Relaxed structures from a DFT study of the I2 stacking fault on (0001) in a random wurtzite Ga0.75In0.25N alloy

They can include metastable forms and reference structures, such as a clean host or a free molecule. Learned potentials proposed many of the starting structures, and made any amorphous part.

The alloy (54 Ga, 18 In and 72 N atoms), relaxed in r2SCAN:
144
Lattice="9.8202 -5.6697 0 0 11.3394 0 1.6367 -0.945 15.969" pbc="T T T"
Ga 6.593 -1.917 0.306
Ga 4.924 0.947 0.317
Ga 8.172 0.89 0.293
Ga 0.05 3.787 0.34
Ga 3.249 3.775 0.311
In 6.503 3.756 0.344
In 9.798 3.767 0.318
Ga 1.603 6.595 0.312
In 4.867 6.659 0.337
Ga 8.191 -4.676 0.366
Ga 1.706 1.025 0.39
Ga 3.277 9.432 0.363
N 6.568 -2.077 2.241
N 9.999 -1.941 2.289
N 1.699 1.101 2.349
N 4.962 1.092 2.271
N 8.168 1.075 2.267
N 3.328 3.819 2.299
N 1.601 6.626 2.306
N 8.171 6.6 2.346
N 3.23 9.278 2.283
N 9.648 3.764 2.435
N 6.515 3.849 2.477
N 4.876 6.596 2.48
Ga 9.814 -3.786 2.945
In 8.236 -0.966 2.927
Ga 1.717 4.748 2.916
In 4.908 -0.955 2.957
In 1.603 -0.918 3.037
Ga 9.796 1.925 2.983
Ga 3.35 1.957 2.958
Ga 6.573 1.972 2.981
Ga 3.229 7.511 3.036
Ga 6.532 7.493 3.027
Ga 4.89 4.741 3.051
Ga 8.125 4.763 3.076
N 9.687 -3.887 4.92
N 3.468 1.794 4.928
N 6.608 2 4.934
N 9.82 2.066 4.948
N 1.806 4.796 4.863
N 8.224 -1.127 5.037
N 4.905 4.748 5.013
N 6.479 7.522 5
N 3.232 7.592 5.01
N 4.785 -1.037 5.104
N 8.14 4.767 5.053
N 1.596 -0.907 5.181
In 1.662 2.777 5.533
Ga 8.115 -2.95 5.641
In 9.881 0.054 5.648
Ga 4.982 2.874 5.59
Ga 8.186 2.903 5.647
Ga 3.32 5.73 5.629
Ga 3.249 -0.021 5.703
In 6.557 -0.006 5.69
Ga 6.509 5.666 5.677
Ga 9.755 5.66 5.71
Ga 1.634 8.544 5.698
Ga 4.875 8.458 5.684
N 5.068 2.909 7.526
N 8.039 -2.949 7.6
N 1.636 2.703 7.649
N 8.177 2.83 7.634
N 3.271 5.828 7.59
N 3.17 -0.067 7.669
N 6.5 5.66 7.652
N 9.744 5.659 7.701
N 1.619 8.511 7.683
N 4.911 8.501 7.668
N 6.733 -0.096 7.808
N 9.857 0.136 7.769
In 9.751 -1.915 8.346
Ga 1.581 0.901 8.302
In 4.954 0.947 8.313
In 3.314 3.817 8.322
Ga 6.595 3.807 8.308
Ga 9.785 3.756 8.268
Ga 4.906 6.632 8.311
Ga 8.088 6.589 8.3
Ga 1.666 6.651 8.34
Ga 3.269 9.407 8.277
Ga 6.542 -1.946 8.359
Ga 8.239 0.991 8.394
N 9.684 3.687 10.205
N 3.39 9.365 10.224
N 1.628 1.098 10.251
N 6.549 3.811 10.311
N 1.655 6.409 10.291
N 4.877 6.57 10.288
N 7.984 6.711 10.253
N 6.563 -1.874 10.356
N 8.233 0.947 10.364
N 5.102 1.073 10.416
N 9.793 -1.908 10.476
N 3.315 3.767 10.461
In 3.342 0.036 10.949
In 9.729 5.691 10.906
Ga 4.959 8.44 10.911
Ga 8.164 -2.835 11.009
Ga 6.616 0.025 10.986
Ga 9.82 -0.037 11.008
Ga 8.129 2.814 10.978
Ga 1.645 2.901 11.021
Ga 4.959 2.887 11.042
Ga 3.288 5.636 11.009
Ga 6.491 5.677 10.966
In 1.615 8.425 10.97
N 4.931 8.346 12.849
N 6.574 0.124 12.948
N 8.327 -2.929 12.96
N 9.796 -0.017 12.982
N 8.138 2.829 12.968
N 4.905 2.883 12.999
N 1.665 2.987 12.977
N 9.714 5.584 13.022
N 3.255 5.672 12.977
N 6.528 5.661 12.968
N 3.415 0.085 13.058
N 1.486 8.413 13.115
In 6.582 -1.898 13.646
Ga 9.846 -1.878 13.642
Ga 8.203 0.954 13.602
Ga 3.296 3.819 13.644
Ga 6.522 3.786 13.597
Ga 9.726 3.763 13.643
Ga 1.602 6.53 13.645
Ga 4.878 6.568 13.595
Ga 8.17 6.578 13.63
In 1.61 0.982 13.701
Ga 4.982 1.028 13.66
In 3.295 9.413 13.685
N 6.406 3.74 15.529
N 8.28 -4.668 15.58
N 8.198 0.798 15.561
N 4.953 0.968 15.644
N 3.28 3.776 15.632
N 9.781 3.938 15.568
N 1.607 6.458 15.594
N 4.747 6.696 15.554
N 9.851 -1.926 15.652
N 6.564 -1.913 15.803
N 3.403 -1.779 15.81
N 1.67 0.956 15.828

The alloy (54 Ga, 18 In and 72 N atoms), relaxed in r2SCAN:
144
Lattice="9.8202 -5.6697 0 0 11.3394 0 -1.6367 -0.945 15.9649" pbc="T T T"
Ga 6.613 -1.922 0.303
Ga 8.162 0.898 0.295
Ga 4.918 0.959 0.328
Ga 0.051 3.786 0.342
Ga 3.238 3.789 0.318
Ga 1.593 6.585 0.321
In 4.864 6.653 0.329
In -0.028 9.422 0.333
Ga 8.207 -4.676 0.383
Ga 3.275 -1.92 0.359
Ga 1.716 1.016 0.371
In 6.496 3.761 0.35
N 6.619 -2.087 2.236
N 3.236 -2.084 2.28
N 1.732 1.074 2.315
N 4.942 1.111 2.291
N 8.139 1.099 2.264
N 0.176 3.725 2.29
N 3.302 3.857 2.305
N 1.58 6.609 2.319
N 8.211 -4.736 2.375
N 6.5 3.871 2.482
N 4.869 6.59 2.467
N -0.183 9.403 2.455
In 4.938 -0.97 2.887
In 8.255 -0.928 2.933
Ga 0.074 1.881 2.945
Ga 3.323 2.005 2.95
Ga 6.531 -3.865 3.001
In 1.601 -0.942 3.01
Ga 6.548 2 2.998
Ga 1.68 4.746 2.972
Ga 3.214 7.486 3.031
Ga -0.042 7.564 3.017
Ga 4.873 4.749 3.074
Ga 8.124 4.759 3.081
N 0.184 1.784 4.919
N 3.338 2.025 4.908
N 6.417 -3.889 4.959
N 4.95 -1.121 5.009
N 8.351 -0.879 5.05
N 6.548 2.074 4.956
N 1.652 4.76 4.954
N 4.861 4.754 5.049
N 3.188 7.52 5.002
N -0.023 7.582 4.999
N 1.518 -1.033 5.147
N 8.137 4.767 5.053
Ga 4.833 -2.942 5.632
In 8.214 -2.921 5.588
Ga 1.704 2.883 5.556
Ga -0.043 -0.032 5.68
In 3.291 0.015 5.676
In 6.578 0.071 5.681
Ga 4.91 2.904 5.654
Ga 8.193 2.886 5.66
Ga 6.487 5.643 5.69
Ga 0.079 5.737 5.653
Ga 3.24 5.666 5.67
Ga 1.604 8.46 5.701
N 1.792 2.916 7.5
N 4.765 -2.944 7.593
N 4.902 2.828 7.637
N 3.231 5.66 7.646
N 0.023 5.839 7.609
N 8.187 -2.976 7.694
N -0.119 -0.074 7.651
N 8.172 2.848 7.654
N 6.477 5.648 7.684
N 1.642 8.503 7.68
N 3.46 -0.087 7.799
N 6.579 0.144 7.796
Ga 8.125 -4.781 8.315
In 1.669 0.949 8.289
Ga 8.221 0.987 8.332
In 0.046 3.823 8.324
Ga 3.319 3.807 8.301
Ga 6.515 3.75 8.26
Ga 1.649 6.639 8.326
Ga 4.822 6.589 8.289
Ga -0.003 9.407 8.273
Ga 3.271 -1.937 8.356
In 6.477 -1.912 8.351
Ga 4.959 0.996 8.407
N 6.411 3.683 10.198
N 4.713 6.711 10.245
N 0.115 9.364 10.223
N 8.172 -4.583 10.262
N 8.203 0.742 10.286
N 3.273 3.811 10.306
N 1.61 6.572 10.298
N 3.29 -1.872 10.354
N 4.954 0.948 10.372
N 1.824 1.073 10.398
N 6.517 -1.907 10.48
N 0.041 3.768 10.461
In 6.451 5.684 10.909
Ga 1.688 8.443 10.913
Ga 4.889 -2.836 11.009
Ga 8.191 -2.771 11.016
In 0.072 0.033 10.951
Ga 3.337 0.026 10.984
Ga 6.546 -0.035 11.006
Ga 4.855 2.816 10.977
In 8.16 2.756 10.972
Ga 1.684 2.885 11.036
Ga 0.015 5.637 11.006
Ga 3.222 5.677 10.966
N 3.298 0.124 12.946
N 1.661 8.347 12.852
N 5.052 -2.931 12.963
N 8.211 -2.684 12.972
N 6.521 -0.015 12.98
N 4.865 2.831 12.968
N 1.63 2.882 12.991
N 6.44 5.58 13.024
N -0.021 5.673 12.973
N 3.257 5.66 12.968
N 0.144 0.082 13.061
N 8.03 2.741 13.116
Ga 6.574 -1.877 13.637
Ga 8.147 0.858 13.645
Ga 4.926 0.956 13.599
Ga 0.02 3.818 13.637
Ga 3.247 3.784 13.593
Ga 1.602 6.566 13.591
Ga 4.898 6.575 13.633
In 8.156 -4.688 13.696
In 3.309 -1.895 13.653
Ga 1.709 1.032 13.659
Ga 6.452 3.762 13.65
In 0.018 9.408 13.683
N 3.128 3.736 15.523
N 5.015 -4.676 15.585
N 6.583 -1.921 15.646
N 4.917 0.803 15.558
N 8.15 0.783 15.593
N 1.681 0.977 15.641
N 0 3.776 15.623
N 6.51 3.937 15.579
N 1.467 6.687 15.551
N 3.295 -1.913 15.818
N 0.124 -1.793 15.807
N -1.597 0.956 15.823

The alloy (54 Ga, 18 In and 72 N atoms), relaxed in r2SCAN:
144
Lattice="9.8202 -5.6697 0 0 11.3394 0 0 1.8899 15.9703" pbc="T T T"
Ga 6.591 -1.91 0.305
Ga 4.904 0.946 0.322
Ga 8.176 0.881 0.282
Ga 3.249 3.772 0.312
In 9.8 3.762 0.315
Ga 1.616 6.577 0.307
In 4.878 6.662 0.328
Ga 8.197 -4.659 0.368
Ga 1.691 1.027 0.377
In 6.507 3.745 0.356
Ga 0.041 3.796 0.351
Ga 3.28 9.432 0.362
N 6.559 -2.065 2.237
N 8.184 1.061 2.244
N 1.662 1.102 2.323
N 4.91 1.092 2.28
N 0.153 3.754 2.311
N 3.336 3.812 2.3
N 1.638 6.585 2.299
N 8.187 6.632 2.349
N 3.233 9.275 2.282
N 9.655 3.747 2.438
N 6.534 3.81 2.503
N 4.907 6.6 2.468
Ga 1.726 4.709 2.946
Ga 0.017 7.56 2.941
In 4.903 -0.95 2.975
In 8.199 -0.953 2.971
Ga 0.006 1.919 2.982
Ga 6.564 1.904 2.958
Ga 3.279 1.958 2.97
Ga 4.912 4.743 3.028
Ga 8.138 4.79 3.041
Ga 3.25 7.502 3.02
Ga 6.547 7.514 3.039
In 1.604 10.429 3.023
N 6.588 1.689 4.89
N 3.166 1.797 4.945
N 1.826 4.626 4.916
N 0.163 7.615 4.886
N 9.781 -3.746 4.984
N 4.948 4.838 4.973
N 8.171 4.931 4.99
N 3.265 7.587 4.991
N 6.511 7.589 5.024
N 4.836 -0.976 5.122
N 8.051 -1.049 5.098
N 1.608 10.443 5.162
Ga 1.614 2.788 5.603
In 4.926 2.801 5.63
In 8.217 2.888 5.606
In 0.056 5.612 5.595
Ga 3.333 5.713 5.598
Ga 8.136 -2.881 5.696
Ga 6.476 -0.086 5.688
Ga 3.246 -0.007 5.722
Ga 6.528 5.739 5.672
Ga 9.805 5.741 5.7
Ga 4.878 8.489 5.681
Ga 1.683 8.558 5.654
N 3.424 5.75 7.532
N 6.408 -0.088 7.635
N 1.53 2.749 7.591
N 1.639 8.657 7.612
N 8.12 -2.868 7.692
N 3.28 0.026 7.694
N 8.214 2.971 7.738
N 0.02 5.538 7.697
N 6.53 5.668 7.65
N 9.791 5.695 7.685
N 4.87 8.489 7.657
N 5.096 2.733 7.76
Ga 6.463 -1.913 8.291
Ga 9.775 -1.949 8.29
Ga 1.625 0.909 8.276
In 3.309 3.77 8.275
Ga 4.953 6.641 8.322
Ga 8.139 6.585 8.285
Ga 0.023 9.491 8.323
Ga 3.276 9.478 8.31
Ga 4.909 0.904 8.379
In 8.132 0.931 8.358
Ga 6.594 3.821 8.379
In 1.69 6.658 8.355
N 6.351 -1.792 10.248
N 9.816 -1.746 10.243
N 1.747 0.867 10.224
N 8.042 6.52 10.218
N 4.91 6.646 10.321
N 0.013 9.247 10.281
N 3.243 9.411 10.289
N 4.925 0.969 10.366
N 6.592 3.779 10.353
N 3.463 3.907 10.387
N 8.159 0.931 10.484
N 1.68 6.605 10.483
In 8.094 -2.813 10.908
Ga 3.319 -0.059 10.91
Ga 6.528 0.001 11.006
Ga 8.18 2.803 11.01
In 1.71 2.874 10.952
Ga 4.975 2.866 10.985
Ga 6.49 5.646 10.982
In 9.796 5.591 10.974
Ga 0.01 5.732 11.019
Ga 3.324 5.717 11.043
Ga 1.649 8.478 11.009
Ga 4.857 8.515 10.967
N 3.293 -0.157 12.847
N 4.935 2.964 12.946
N 8.078 -2.922 13.024
N 6.689 -0.094 12.956
N 8.158 2.821 12.985
N 3.271 5.715 13
N 6.502 5.662 12.974
N 0.027 5.821 12.972
N 1.618 8.509 12.977
N 4.893 8.495 12.971
N 1.777 2.92 13.059
N 9.668 5.578 13.121
Ga 6.535 -1.924 13.629
In 4.944 0.94 13.642
Ga 8.209 0.955 13.637
Ga 9.787 3.694 13.649
Ga 6.563 3.788 13.609
Ga 4.887 6.619 13.601
Ga 1.658 6.65 13.64
Ga 3.242 9.404 13.594
In 9.792 -1.849 13.699
In 1.658 0.909 13.684
Ga 3.343 3.864 13.663
Ga 8.087 6.599 13.652
N 4.775 6.57 15.537
N 6.649 -1.825 15.577
N 8.213 0.906 15.644
N 6.554 3.625 15.57
N 9.8 3.616 15.597
N 3.308 3.803 15.642
N 1.641 6.601 15.63
N 8.142 6.778 15.583
N 3.115 9.529 15.554
N 4.924 0.924 15.799
N 1.765 1.055 15.809
N 0.03 3.805 15.822

The alloy (54 Ga, 18 In and 72 N atoms), relaxed in r2SCAN:
144
Lattice="9.8202 -5.6697 0 0 11.3394 0 -1.6367 0.945 15.9672" pbc="T T T"
Ga 6.593 -1.921 0.295
Ga 8.169 0.895 0.301
Ga 4.903 0.953 0.343
Ga 3.244 3.785 0.313
In 6.504 3.764 0.33
Ga 1.611 6.588 0.309
In 4.876 6.659 0.336
In -0.017 9.43 0.316
Ga 8.2 -4.678 0.367
Ga 1.706 1.019 0.369
Ga 0.048 3.791 0.36
Ga 3.285 9.427 0.352
N 6.57 -2.101 2.22
N 1.693 1.075 2.31
N 4.902 1.103 2.317
N 8.161 1.09 2.279
N 0.168 3.732 2.332
N 3.318 3.848 2.301
N 1.632 6.613 2.299
N 8.2 6.58 2.347
N 3.257 9.26 2.267
N -0.15 9.404 2.435
N 6.525 3.859 2.456
N 4.911 6.589 2.477
In 8.195 -0.955 2.92
Ga 0.026 1.855 2.947
In 4.927 -0.974 2.958
In 1.631 -0.942 3.009
Ga 3.257 2.008 2.975
Ga 6.535 1.992 2.966
Ga 1.712 4.758 2.96
Ga 3.27 7.501 3.031
Ga 6.573 7.478 3.027
Ga 0.018 7.565 2.977
Ga 4.906 4.739 3.052
Ga 8.151 4.733 3.071
N -0.015 1.688 4.914
N 3.098 2.016 4.942
N 6.503 2.052 4.897
N 1.764 4.835 4.934
N 0.172 7.622 4.937
N 8.022 -1.031 5.03
N 8.201 4.701 5.045
N 4.934 4.756 5.013
N 6.573 7.488 5
N 3.326 7.571 4.999
N 4.888 -1.087 5.102
N 1.673 10.366 5.141
Ga 1.617 0.901 5.641
In 8.198 1 5.602
In 0.036 3.72 5.571
Ga 3.317 3.859 5.63
Ga 4.924 6.618 5.643
Ga 1.73 6.662 5.629
Ga 6.498 -2.01 5.683
In 4.831 0.98 5.654
Ga 6.547 3.831 5.653
Ga 8.185 6.559 5.659
Ga 0.024 9.447 5.673
Ga 3.261 9.401 5.721
N 6.496 -2.057 7.636
N 1.621 0.799 7.604
N 6.558 3.78 7.638
N 3.422 3.904 7.592
N 4.931 6.634 7.627
N 1.785 6.688 7.597
N 8.156 1.067 7.701
N -0.103 3.691 7.685
N 8.183 6.566 7.659
N -0.01 9.405 7.653
N 3.256 9.451 7.689
N 4.737 1.045 7.785
Ga 6.522 5.653 8.244
Ga 8.137 -2.891 8.288
In 1.732 2.812 8.287
Ga 4.94 2.899 8.347
Ga 8.171 2.864 8.325
Ga 3.341 5.725 8.305
Ga 1.637 8.514 8.309
Ga 4.841 8.48 8.294
Ga -0.005 11.277 8.253
Ga 3.224 -0.03 8.361
In 6.485 -0.041 8.361
In 0.048 5.694 8.363
N 8.17 -2.675 10.242
N 6.405 5.59 10.185
N 0.108 11.263 10.207
N 8.173 2.648 10.286
N 4.952 2.842 10.331
N 3.273 5.711 10.309
N 1.593 8.465 10.288
N 4.713 8.603 10.25
N 3.27 0.028 10.357
N 1.844 2.96 10.398
N 6.519 -0.017 10.49
N 0.037 5.661 10.494
In 0.074 1.939 10.931
In 6.456 7.587 10.908
Ga 1.673 10.336 10.912
Ga 4.88 -0.939 11.004
Ga 8.188 -0.877 11.036
Ga 3.347 1.92 10.995
Ga 6.531 1.858 11.01
Ga 4.855 4.709 10.965
In 8.152 4.659 10.964
Ga 1.689 4.777 11.038
Ga -0.004 7.536 11.006
Ga 3.213 7.575 10.965
N 1.655 10.239 12.847
N 5.046 -1.035 12.959
N 8.205 -0.791 12.986
N 6.513 1.878 12.985
N 0.14 1.98 13.046
N 3.301 2.019 12.951
N 4.864 4.72 12.963
N 1.63 4.773 12.996
N 6.441 7.475 13.02
N -0.027 7.568 12.976
N 3.252 7.554 12.964
N 8.029 4.635 13.109
In 3.303 -0.002 13.646
Ga 6.567 0.015 13.645
Ga 4.924 2.848 13.613
Ga 8.143 2.752 13.644
Ga 0.018 5.71 13.64
Ga 3.246 5.679 13.59
Ga 6.452 5.655 13.638
Ga 1.601 8.459 13.59
Ga 4.895 8.469 13.624
In 8.156 -2.795 13.701
Ga 1.707 2.923 13.659
In 0.016 11.307 13.672
N 3.13 5.632 15.522
N 1.48 8.581 15.547
N 5.014 -2.782 15.572
N 4.913 2.686 15.576
N 8.155 2.672 15.595
N 1.676 2.865 15.641
N 0 5.664 15.631
N 6.517 5.828 15.563
N 6.578 -0.033 15.659
N 3.293 -0.015 15.804
N 0.133 0.103 15.796
N -1.602 2.854 15.828

The alloy (54 Ga, 18 In and 72 N atoms), relaxed in r2SCAN:
144
Lattice="9.8202 -5.6697 0 0 11.3394 0 0 -1.8899 15.9697" pbc="T T T"
Ga 6.595 -1.92 0.295
Ga 8.171 0.892 0.296
Ga 4.906 0.954 0.342
Ga 3.244 3.783 0.31
In 6.502 3.762 0.323
In 9.802 3.756 0.312
Ga 1.609 6.585 0.307
In 4.877 6.659 0.338
Ga 8.194 -4.677 0.367
Ga 3.281 -1.917 0.352
Ga 1.705 1.017 0.371
Ga 0.045 3.793 0.36
N 6.571 -2.095 2.219
N 8.188 -4.755 2.348
N 3.248 -2.09 2.268
N 1.691 1.076 2.315
N 4.913 1.107 2.318
N 8.164 1.085 2.269
N 0.16 3.739 2.327
N 3.319 3.844 2.296
N 1.621 6.607 2.296
N 9.67 3.726 2.433
N 6.521 3.857 2.449
N 4.908 6.588 2.48
In 4.918 -0.974 2.94
In 8.19 -0.949 2.935
Ga 0.016 1.866 2.934
Ga 6.561 -3.849 3.036
In 1.625 -0.945 3.009
Ga 3.266 2.004 2.973
Ga 6.557 1.992 2.967
Ga 1.713 4.752 2.952
Ga 3.254 7.484 3.028
Ga 0.007 7.557 2.99
Ga 4.905 4.736 3.053
Ga 8.148 4.729 3.057
N 9.785 -3.955 4.894
N 3.122 1.997 4.945
N 6.559 2.059 4.898
N 1.775 4.818 4.917
N 6.547 -3.817 5.02
N 8.011 -1.025 5.043
N 8.202 4.701 5.021
N 4.933 4.751 5.016
N 3.291 7.532 4.995
N 0.15 7.611 4.957
N 4.852 -1.081 5.077
N 1.664 -0.974 5.146
Ga 8.165 -4.783 5.618
Ga 1.596 0.92 5.602
In 4.889 0.984 5.63
In 0.043 3.739 5.575
Ga 3.318 3.839 5.634
Ga 1.693 6.623 5.646
Ga 4.907 6.617 5.645
Ga 3.25 -1.981 5.686
Ga 6.463 -1.957 5.704
In 8.203 0.979 5.694
Ga 6.554 3.842 5.651
Ga 0.015 9.449 5.676
N 1.522 0.887 7.54
N 8.143 -4.858 7.579
N 3.249 -2.066 7.637
N 6.573 3.803 7.638
N 3.434 3.856 7.6
N 1.638 6.573 7.635
N 4.902 6.634 7.63
N 6.383 -1.811 7.665
N 9.806 3.726 7.674
N 0.001 3.895 7.679
N 8.209 0.945 7.827
N 5.065 1.068 7.757
Ga 9.778 -5.704 8.235
Ga 4.877 -2.863 8.339
In 8.129 -2.853 8.335
In 3.314 -0.03 8.278
Ga 8.154 2.835 8.306
Ga 3.294 5.688 8.288
Ga 6.489 5.669 8.257
Ga 1.618 8.432 8.269
Ga 6.575 0.023 8.393
In 1.703 2.848 8.351
Ga 4.986 2.907 8.35
Ga 0.023 5.678 8.353
N 9.817 -5.493 10.195
N 8.037 2.777 10.237
N 6.356 5.784 10.222
N 1.733 8.422 10.22
N 4.913 -2.802 10.338
N 4.913 2.888 10.342
N 0.009 5.469 10.308
N 3.243 5.637 10.274
N 6.587 -0.016 10.365
N 3.457 0.12 10.394
N 8.158 -2.847 10.468
N 1.685 2.823 10.481
In 1.692 -0.901 10.936
In 8.101 4.784 10.906
Ga 3.314 7.505 10.904
Ga 6.52 -3.764 10.991
Ga 8.177 -0.983 11.022
Ga 4.967 -0.917 10.998
In 9.782 1.815 10.977
Ga 3.328 1.938 11.042
Ga 6.491 1.87 10.982
Ga 0.01 1.965 11.018
Ga 1.654 4.697 11.007
Ga 4.862 4.754 10.966
N 3.296 7.404 12.842
N 6.686 -3.868 12.949
N 8.154 -0.962 12.992
N 1.771 -0.856 13.049
N 4.931 -0.819 12.954
N 3.268 1.934 12.998
N 6.501 1.881 12.975
N 0.024 2.042 12.972
N 8.083 4.647 13.018
N 1.62 4.729 12.976
N 4.896 4.724 12.965
N 9.668 1.796 13.12
In 4.943 -2.84 13.649
Ga 8.207 -2.824 13.643
Ga 9.786 -0.087 13.646
Ga 6.56 0.007 13.613
Ga 4.884 2.846 13.59
Ga 8.091 2.823 13.637
Ga 1.657 2.872 13.639
Ga 3.244 5.625 13.591
Ga 6.535 5.638 13.625
In 9.793 -5.626 13.71
Ga 3.34 0.085 13.662
In 1.657 8.469 13.673
N 4.764 2.8 15.522
N 3.116 5.744 15.549
N 6.649 -5.615 15.572
N 6.55 -0.152 15.576
N 9.793 -0.166 15.594
N 3.312 0.028 15.645
N 1.635 2.826 15.63
N 8.153 2.995 15.565
N 8.215 -2.87 15.654
N 4.928 -2.851 15.808
N 1.768 -2.733 15.798
N 0.033 0.02 15.836

The alloy (54 Ga, 18 In and 72 N atoms), relaxed in r2SCAN:
144
Lattice="9.8202 -5.6697 0 0 11.3394 0 1.6367 0.945 15.9684" pbc="T T T"
Ga 6.601 -1.918 0.293
Ga 8.167 0.893 0.299
Ga 4.908 0.953 0.341
Ga 3.244 3.784 0.314
In 6.505 3.764 0.334
In 9.807 3.762 0.313
Ga 1.609 6.588 0.31
In 4.88 6.658 0.338
Ga 3.282 9.426 0.348
Ga 8.203 -4.674 0.364
Ga 1.705 1.016 0.362
Ga 0.044 3.791 0.355
N 6.588 -2.088 2.217
N 9.977 -1.935 2.321
N 1.692 1.073 2.302
N 4.913 1.101 2.315
N 8.153 1.091 2.274
N 3.316 3.845 2.303
N 1.622 6.618 2.298
N 8.204 6.594 2.343
N 3.248 9.26 2.265
N 9.678 3.745 2.43
N 6.524 3.866 2.463
N 4.917 6.592 2.484
Ga 9.854 -3.805 2.948
In 4.929 -0.984 2.939
Ga 1.698 4.756 2.94
In 8.203 -0.944 2.951
Ga 9.817 1.903 2.971
Ga 3.264 1.993 2.962
Ga 6.54 1.998 2.975
Ga 3.266 7.499 3.025
Ga 6.58 7.496 3.026
In 1.634 10.406 3.03
Ga 4.899 4.74 3.062
Ga 8.158 4.75 3.055
N 9.824 -3.965 4.916
N 3.12 1.972 4.923
N 9.945 1.969 4.925
N 6.506 2.074 4.912
N 1.735 4.831 4.899
N 8.217 4.737 5.017
N 4.908 4.751 5.039
N 6.585 7.527 5
N 3.314 7.552 4.996
N 4.887 -1.121 5.075
N 8.041 -1.005 5.067
N 1.683 10.381 5.174
In 9.863 -1.95 5.619
In 4.859 0.932 5.632
Ga 3.259 3.816 5.585
Ga 6.574 3.877 5.631
Ga 4.947 6.632 5.628
Ga 8.192 6.589 5.647
Ga 1.683 6.664 5.575
Ga 6.507 -1.97 5.718
Ga 1.627 0.924 5.677
In 8.175 1.023 5.68
Ga 9.841 3.795 5.668
Ga 3.269 9.375 5.722
N 3.145 3.707 7.521
N 1.603 6.727 7.51
N 9.82 3.767 7.647
N 6.689 3.908 7.598
N 8.21 6.636 7.629
N 5.057 6.693 7.597
N 9.783 -2.042 7.749
N 6.531 -1.888 7.69
N 1.638 0.904 7.679
N 3.269 9.388 7.692
N 4.881 0.792 7.764
N 8.009 1.05 7.805
Ga 9.795 5.647 8.247
Ga 8.116 -2.858 8.312
Ga 3.248 -0.085 8.308
Ga 1.618 2.785 8.294
In 4.964 2.854 8.272
In 3.295 5.697 8.29
Ga 6.611 5.731 8.306
Ga 1.617 8.497 8.28
Ga 4.919 8.507 8.327
Ga 6.508 -0.036 8.4
In 9.782 -0.003 8.363
Ga 8.197 2.905 8.363
N 1.659 2.99 10.242
N 9.676 5.584 10.187
N 1.618 8.279 10.246
N 7.989 -2.746 10.267
N 3.362 -0.105 10.256
N 8.219 2.843 10.342
N 6.545 5.711 10.31
N 4.873 8.457 10.301
N 6.551 0.018 10.387
N 5.107 2.965 10.386
N 3.306 5.656 10.436
N 9.8 -0.019 10.489
In 9.749 -3.753 10.897
Ga 4.948 -1.016 10.93
In 3.362 1.917 10.946
Ga 8.163 -0.946 11.011
Ga 6.612 1.921 10.994
Ga 9.798 1.851 11.012
Ga 8.123 4.711 10.97
Ga 1.652 4.79 11.027
Ga 4.955 4.78 11.025
Ga 3.269 7.523 10.987
Ga 6.491 7.569 10.978
In 1.585 10.288 10.963
N 4.935 -1.107 12.861
N 9.721 -3.866 13.012
N 8.328 -1.037 12.963
N 9.786 1.876 12.983
N 6.572 2.021 12.951
N 8.137 4.721 12.965
N 4.901 4.775 12.986
N 1.665 4.878 12.977
N 3.246 7.563 12.962
N 6.53 7.55 12.973
N 3.419 1.975 13.056
N 1.478 10.293 13.108
Ga 8.175 -2.874 13.625
In 6.582 -0.002 13.648
Ga 9.847 0.013 13.642
Ga 8.197 2.848 13.611
Ga 3.293 5.709 13.641
Ga 6.518 5.676 13.592
Ga 9.727 5.654 13.638
Ga 1.597 8.415 13.646
Ga 4.875 8.452 13.593
In 3.287 -0.041 13.666
In 1.613 2.874 13.696
Ga 4.981 2.925 13.661
N 6.403 5.63 15.524
N 8.289 -2.782 15.573
N 8.187 2.687 15.574
N 4.952 2.866 15.643
N 3.274 5.663 15.631
N 9.79 5.829 15.565
N 1.608 8.341 15.595
N 4.754 8.576 15.55
N 9.854 -0.031 15.65
N 6.568 -0.016 15.807
N 3.407 0.102 15.788
N 1.673 2.855 15.821
